Relaxed surfaces of ZrSc2N3 (P-3m1)

Miller indices refer to the conventional cell with roughly a = 3.2 Å, c = 7.8 Å. A slab's termination, or an adsorbate's site, needn't be the most stable one. Unless it was free, the lattice is the bulk crystal's, which may come from another functional.

A (10-12) slab (15 N, 10 Sc and 5 Zr atoms), relaxed in r2SCAN:
30
Lattice="3.2004 0 0 0 9.6035 0 0 0 24.0889" pbc="T T F"
N 1.6 4.827 7.533
N 1.6 7.974 7.536
Sc 0 0.029 7.617
N 1.6 1.593 7.554
Sc 0 3.154 7.594
Zr 0 6.418 7.618
N 0 3.183 9.739
N 0 6.42 9.731
Sc 1.6 1.584 9.798
Zr 1.6 4.777 9.822
Sc 1.6 8.042 9.831
N 0 9.594 9.757
N 1.6 1.578 12.029
Zr 0 3.204 12.044
Sc 0 6.419 12.05
N 1.6 8.006 12.044
Sc 0 9.593 12.039
N 1.6 4.83 12.06
Zr 1.6 1.632 14.267
N 0 3.226 14.349
Sc 1.6 4.824 14.291
N 0 6.417 14.332
Sc 1.6 7.969 14.258
N 0 9.592 14.358
Sc 0 3.254 16.495
N 1.6 4.816 16.535
Sc 0 6.38 16.472
Zr 0 9.593 16.47
N 1.6 1.581 16.556
N 1.6 8.038 16.553
